Relaxed surfaces of NaZnH2C6O7 (P21/c)

Miller indices refer to the conventional cell with roughly a = 8.5 Å, b = 10.7 Å, c = 9.1 Å, beta = 119.0°. A slab's termination, or an adsorbate's site, needn't be the most stable one. Unless it was free, the lattice is the bulk crystal's, which may come from another functional.

A (010) slab (24 C, 8 H, 4 Na, 28 O and 4 Zn atoms), relaxed in r2SCAN:
68
Lattice="8.5548 0 0 4.1427 7.8946 0 0 0 25.7181" pbc="T T F"
H 3.449 2.852 7.382
O 2.6 2.557 7.719
H 1.93 3.301 7.675
O 9.226 4.247 7.863
O 8.065 1.244 8.238
Na 11.547 7.015 8.727
C 8.957 4.847 8.919
O 4.649 1.023 9.09
C 8.271 2.07 9.127
Zn 2.638 1.564 9.444
O 9.694 5.753 9.424
C 7.261 3.125 9.511
C 7.663 4.461 9.603
O 6.402 7.561 9.675
C 5.621 1.289 9.825
O 9.283 2.099 9.927
C 6.016 2.722 9.991
C 6.822 5.368 10.247
O 6.358 0.443 10.419
C 7.122 6.823 10.395
C 5.195 3.629 10.663
C 5.591 4.96 10.768
O 3.544 6.119 10.819
O 3.128 2.439 11.15
O 7.963 7.214 11.248
Zn 9.923 6.498 11.302
C 4.66 5.972 11.404
C 4.073 3.161 11.547
H 9.841 3.849 11.542
Na 8.22 0.816 11.946
O 9.639 4.617 12.097
O 5.056 6.602 12.407
H 3.442 0.385 12.7
O 4.192 3.528 12.749
H 9.79 4.332 13.019
O 10.541 7.475 12.969
O 7.262 2.655 13.311
O 3.29 0.67 13.621
Na 6.014 4.763 13.772
C 10.422 7.108 14.171
H 7.635 7.797 14.177
C 6.866 2.025 14.314
Zn 3.574 2.551 14.416
O 10.169 3.266 14.47
O 9.477 6.386 14.568
O 5.75 2.172 14.899
C 7.797 1.013 14.95
C 11.544 7.577 15.055
C 9.328 2.875 15.323
O 4.152 4.39 15.299
C 9.028 1.42 15.471
C 3.81 6.669 15.728
O 7.077 6.046 15.791
C 3.415 5.236 15.893
O 8.609 3.614 16.043
C 1.314 0.513 16.115
C 5.055 7.072 16.207
O 3.345 1.806 16.294
Zn 8.987 5.511 16.274
O 10.998 4.97 16.628
C 6.065 6.017 16.591
C 2.608 0.899 16.799
Na 5.199 3.067 16.991
O 5.859 5.191 17.48
O 2.877 0.3 17.855
O 8.949 6.504 17.999
H 8.279 7.248 18.043
H 9.797 6.8 18.337

A (011) slab (48 C, 16 H, 8 Na, 56 O and 8 Zn atoms), relaxed in r2SCAN:
136
Lattice="8.5548 0 0 4.1427 13.2449 0 0 0 27.8925" pbc="T T F"
O 7.714 11.84 7.404
O 6.088 9.029 7.595
O 4.152 10.128 7.734
O 8.832 1.833 8.004
Na 2.164 0.373 8.139
C 5.315 9.799 8.167
C 8.028 11.134 8.354
O 9.129 10.472 8.529
Zn 11.066 10.653 8.607
C 7.942 2.226 8.759
O 6.801 1.639 8.886
H 7.114 0.044 9.012
O 5.232 3.949 9.046
O 6.007 6.017 9.006
Na 7.396 7.856 9.015
C 6.13 4.799 9.286
O 11.485 12.413 9.433
H 4.297 6.236 9.548
C 5.808 10.411 9.472
C 7.072 11.031 9.541
O 2.987 2.557 9.637
O 4.473 0.179 9.74
C 8.245 3.358 9.725
Zn 5.022 2.12 9.765
H 3.279 5.146 9.848
C 7.398 4.435 10.025
C 1.888 2.147 10.126
O 3.468 6.074 10.056
O 11.358 9.452 10.185
H 11.075 12.469 10.316
O 1.567 0.967 10.373
C 9.455 3.249 10.424
C 5.051 10.309 10.644
C 7.502 11.64 10.732
C 8.673 12.582 10.677
C 3.892 9.352 10.821
C 7.752 5.341 11.034
C 9.798 4.15 11.433
O 7.069 7.603 11.369
C 6.774 6.397 11.501
H 10.096 9.553 11.493
O 9.617 12.546 11.515
O 5.323 2.581 11.716
C 8.957 5.221 11.722
O 4.107 8.483 11.701
C 5.482 10.928 11.819
C 6.706 11.586 11.877
H 4.934 3.434 11.972
O 5.743 5.941 12.092
Zn 3.663 6.496 12.107
O 9.636 9.7 12.342
Na 0.393 1.048 12.434
H 5.082 1.971 12.447
C 2.37 3.765 12.354
O 3.322 4.541 12.632
O 10.255 6.989 12.625
O 2.257 2.602 12.821
C 9.281 6.216 12.799
H 9.749 8.858 12.817
O 12.033 11.64 12.77
C 4.55 10.991 13.001
C 7.058 12.269 13.173
Zn 9.991 11.52 13.266
Na 5.98 8.395 13.431
O 6.295 13.194 13.543
O 7.803 2.755 13.805
O 8.512 6.231 13.797
O 8.035 11.843 13.848
O 4.663 1.402 14.045
O 4.186 7.014 14.095
O 4.895 10.489 14.088
O 6.402 0.051 14.35
Na 6.718 4.85 14.461
Zn 2.707 1.725 14.627
C 5.639 0.976 14.719
C 8.148 2.254 14.892
O 0.664 1.605 15.123
H 2.948 4.387 15.076
C 3.417 7.029 15.094
O 10.441 10.643 15.072
O 2.443 6.256 15.268
O 9.375 8.703 15.26
H 7.615 11.274 15.446
C 10.328 9.48 15.538
Na 12.304 12.197 15.458
O 3.061 3.545 15.551
Zn 9.035 6.749 15.786
O 6.955 7.304 15.8
H 7.763 9.811 15.92
C 5.991 1.659 16.016
C 7.216 2.317 16.074
O 8.59 4.762 16.191
C 3.74 8.024 16.17
O 7.374 10.664 16.177
O 3.081 0.699 16.377
H 2.602 3.692 16.399
C 5.923 6.848 16.392
O 5.628 5.642 16.523
C 2.9 9.095 16.459
C 4.946 7.904 16.858
C 8.805 3.893 17.072
C 4.025 0.663 17.216
C 5.196 1.605 17.161
C 7.646 2.936 17.248
C 3.243 9.996 17.469
O 11.131 12.278 17.52
H 1.623 0.776 17.576
O 1.34 3.792 17.707
O 9.229 7.171 17.836
C 10.81 11.098 17.766
C 5.3 8.81 17.867
H 9.419 8.099 18.044
Zn 7.676 11.125 18.127
C 4.452 9.887 18.168
O 8.224 13.066 18.152
H 8.401 7.009 18.345
O 9.711 10.688 18.255
C 5.626 2.214 18.351
C 6.89 2.834 18.421
O 1.212 0.832 18.46
C 6.567 8.446 18.606
O 7.465 9.296 18.846
Na 5.301 5.389 18.878
O 6.69 7.228 18.887
H 5.584 13.201 18.88
O 5.897 11.606 19.006
C 4.756 11.019 19.134
Zn 1.631 2.592 19.285
O 3.568 2.773 19.363
C 4.67 2.111 19.538
C 7.383 3.446 19.726
Na 10.533 12.872 19.754
O 3.866 11.412 19.889
O 8.546 3.117 20.159
O 6.609 4.216 20.298
O 4.984 1.405 20.489

A (100) slab (48 C, 16 H, 8 Na, 56 O and 8 Zn atoms), relaxed in r2SCAN with the first 76 atoms held:
136
Lattice="9.0439 0 0 0 10.635 0 0 0 30.9367" pbc="T T F"
Na 0.764 1.718 11.74
O 7.392 2.32 11.664
O 2.87 2.997 11.664
Na 5.286 3.599 11.74
Na 3.758 7.036 11.729
Na 8.28 8.917 11.729
O 6.174 7.638 11.805
O 1.652 8.315 11.805
C 7.872 5.985 12.033
C 3.35 9.967 12.033
C 6.542 6.598 12.385
C 2.02 9.354 12.385
C 5.5 0.171 12.724
C 0.978 5.146 12.724
C 8.851 5.84 13.015
C 4.329 10.112 13.015
O 5.874 5.917 13.227
O 1.352 10.036 13.227
O 3.186 5.487 13.438
O 7.708 10.465 13.438
C 6.606 0.367 13.721
C 2.084 4.95 13.721
O 8.462 7.884 14.006
O 3.94 8.068 14.006
C 8.703 6.673 14.255
C 4.181 9.28 14.255
O 6.395 1.089 14.729
O 1.873 4.228 14.729
Zn 4.564 6.298 14.839
Zn 0.042 9.655 14.839
H 2.484 1.378 14.878
O 3.332 1.848 14.916
O 7.854 3.469 14.916
H 7.006 3.939 14.878
H 7.603 2.527 14.959
H 3.081 2.79 14.959
O 8.811 6.201 15.417
O 4.289 9.751 15.417
O 0.581 0.884 15.52
O 5.103 4.434 15.52
O 6.06 7.166 16.02
H 1.789 7.845 15.978
H 6.311 8.108 15.978
O 1.538 8.787 16.02
Zn 4.828 0.98 16.097
Zn 0.306 4.337 16.097
H 6.908 6.696 16.059
H 2.386 9.257 16.059
O 2.997 6.407 16.208
O 7.519 9.545 16.208
C 0.689 1.355 16.682
C 5.211 3.962 16.682
O 0.93 2.567 16.931
O 5.452 2.751 16.931
C 2.786 5.685 17.216
C 7.308 10.268 17.216
O 6.207 0.17 17.499
O 1.685 5.148 17.499
O 3.518 0.599 17.71
O 8.04 4.718 17.71
C 0.541 0.522 17.921
C 5.063 4.795 17.921
C 3.892 5.489 18.213
C 8.414 10.464 18.213
C 2.851 1.281 18.551
C 7.373 4.037 18.551
C 1.52 0.668 18.904
C 6.042 4.65 18.904
O 3.218 2.32 19.132
O 7.74 2.997 19.132
Na 5.635 1.718 19.208
Na 1.113 3.599 19.208
Na 8.628 7.036 19.196
Na 4.106 8.917 19.196
O 2.001 7.638 19.273
O 6.523 8.315 19.273
H 7.936 2.152 7.137
H 3.414 3.165 7.137
O 7.947 1.228 7.413
O 3.425 4.09 7.413
H 6.981 0.996 7.65
H 2.459 4.322 7.65
O 5.6 0.568 8.191
O 1.078 4.749 8.191
O 2.731 0.608 8.624
O 7.253 4.709 8.624
Zn 0.098 1.033 8.946
Zn 4.62 4.284 8.946
C 5.156 1.194 9.156
C 0.634 4.123 9.156
O 5.185 2.468 9.306
O 0.663 2.849 9.306
C 2.469 0.158 9.739
C 6.991 5.159 9.739
O 1.248 0.009 10.148
O 5.77 5.309 10.148
C 4.779 0.496 10.444
O 7.782 0.545 10.351
C 0.257 4.821 10.444
O 3.26 4.773 10.351
C 8.072 5.405 10.752
C 3.55 10.547 10.752
C 7.062 1.245 11.131
C 2.54 4.073 11.131
C 5.738 0.626 11.439
C 1.216 4.692 11.439
C 3.654 5.943 19.498
C 8.176 10.009 19.498
C 2.33 6.562 19.806
C 6.852 9.39 19.806
C 1.32 0.088 20.185
C 5.842 5.23 20.185
C 4.613 5.814 20.493
C 0.091 10.138 20.493
O 1.61 5.862 20.586
O 6.132 10.09 20.586
O 8.145 5.326 20.789
O 3.623 10.626 20.789
C 6.923 5.476 21.197
C 2.401 10.477 21.197
O 4.208 7.786 21.63
O 8.73 8.167 21.63
C 4.237 6.512 21.781
C 8.759 9.441 21.781
Zn 0.25 6.351 21.991
Zn 4.772 9.602 21.991
O 6.661 5.926 22.312
O 2.139 10.027 22.312
O 3.792 5.886 22.746
O 8.314 10.067 22.746
H 2.412 6.313 23.286
H 6.933 9.639 23.286
O 1.445 6.545 23.523
O 5.967 9.407 23.523
H 1.456 7.47 23.8
H 5.978 8.483 23.8

A (11-1) slab (48 C, 16 H, 8 Na, 56 O and 8 Zn atoms), relaxed in r2SCAN with the first 64 atoms held:
136
Lattice="8.9156 0 0 -3.9751 13.057 0 0 0 29.0631" pbc="T T F"
C 7.553 4.309 11.773
C 3.438 9.934 11.845
C -0.332 10.177 11.772
O 5.384 5.257 12.024
C 4.395 8.791 12.015
C 2.08 9.652 11.992
O 0.962 7.553 12.09
O -2.914 11.708 12.133
H 1.914 0.336 12.245
C 6.113 4.247 12.198
C 0.968 4.257 12.451
O 2.015 1.239 12.602
Zn 3.822 2.299 12.61
C 1.649 8.394 12.7
O 5.427 8.86 12.731
O 5.749 3.184 12.764
C -0.39 4.211 12.766
Na 6.868 1.104 13.016
O -0.697 9.99 12.961
H 1.52 1.222 13.436
C 1.925 4.47 13.587
H 4.532 5.914 13.58
Zn -2.624 10.424 13.748
O 2.957 3.771 13.756
O 1.989 8.358 13.926
H 4.926 7.329 14.028
Na -0.422 6.893 14.054
C -0.822 3.952 14.186
O 1.585 5.419 14.344
O 4.43 6.546 14.317
O 1.508 12.52 14.281
O 4.457 1.461 14.442
O -0.482 2.806 14.621
O 4.486 10.778 14.746
O -1.585 11.905 14.72
O 7.407 4.804 14.782
C 4.797 0.315 14.877
H 3.99 9.996 15.035
Na 0.422 10.431 15.01
O -1.989 8.966 15.138
O 1.018 0.497 15.307
Zn 2.624 6.9 15.316
H 4.384 11.41 15.483
C -1.925 12.854 15.476
H 2.456 3.045 15.627
Na 6.023 3.164 16.047
O 0.697 7.335 16.102
C 4.365 0.057 16.297
O 7.142 1.083 16.3
O 3.488 8.465 16.332
C -1.649 8.93 16.363
Zn 0.153 1.969 16.453
O 1.96 3.028 16.462
C 3.007 0.01 16.612
H 2.061 3.931 16.818
C 6.777 0.021 16.865
O 2.914 5.616 16.93
C 4.52 8.533 17.049
O -0.962 9.772 16.974
O 3.531 12.067 17.039
C -2.08 7.673 17.072
C 5.478 7.39 17.218
C 0.332 7.147 17.291
C 1.363 13.015 17.29
H 0.07 11.917 7.291
O 1.022 3.553 7.998
O 0.783 5.787 8.244
O 0.18 11.797 8.238
Na -0.538 1.939 8.364
O 6.901 3.548 8.493
H 0.982 12.327 8.502
C 0.773 4.594 8.635
O 6.589 0.237 8.91
H -2.232 7.493 9.069
O 6.205 5.538 9.162
C 6.926 4.483 9.281
O 6.099 8.09 9.56
Zn -1.307 11.554 9.604
Na 1.564 7.073 9.904
O -3.208 11.55 9.899
C 7.187 0.187 10.023
C 0.376 4.423 10.102
H -2.249 8.614 10.149
O 3.171 5.491 10.165
C -0.987 4.433 10.43
Zn 4.993 6.317 10.413
O 8.047 0.978 10.468
C 2.807 4.397 10.712
O -1.031 9.957 10.736
O -0.597 12.935 10.689
O 3.558 3.429 10.924
C 2.865 12.043 10.854
C 1.351 4.33 11.107
C 5.3 11.497 11.105
C 1.512 11.798 11.091
C 0.596 12.987 11.097
C 3.842 11.147 11.277
O 4.024 7.769 11.382
O 5.04 0.948 11.639
C 1.106 10.568 11.593
O 7.85 3.32 17.424
C -1.106 6.756 17.471
O 4.892 9.555 17.681
C 5.074 6.177 17.786
C -0.596 4.338 17.966
C -1.512 5.526 17.972
C 3.616 5.828 17.958
C -1.351 12.994 17.957
O 0.417 0.838 18.139
C 6.051 5.281 18.209
O 1.031 7.368 18.327
O 0.597 4.39 18.374
C -2.807 12.928 18.351
O 4.844 3.289 18.595
C 0.987 12.891 18.633
Zn 3.922 11.007 18.65
H 2.249 8.711 18.914
O -3.171 11.833 18.898
C 5.703 4.08 19.04
C -0.376 12.902 18.961
O 3.208 5.775 19.164
Na -1.564 10.252 19.159
Zn 1.307 5.77 19.459
O 2.816 9.234 19.503
C 1.989 12.841 19.782
O 2.711 11.786 19.901
H 2.232 9.831 19.995
O 6.302 4.03 20.153
C -0.773 12.731 20.428
O 5.989 0.719 20.57
H -0.982 4.998 20.561
Na 4.513 2.328 20.699
O -0.18 5.527 20.825
O -0.783 11.538 20.819
O 2.953 0.715 21.065
H -0.07 5.407 21.772
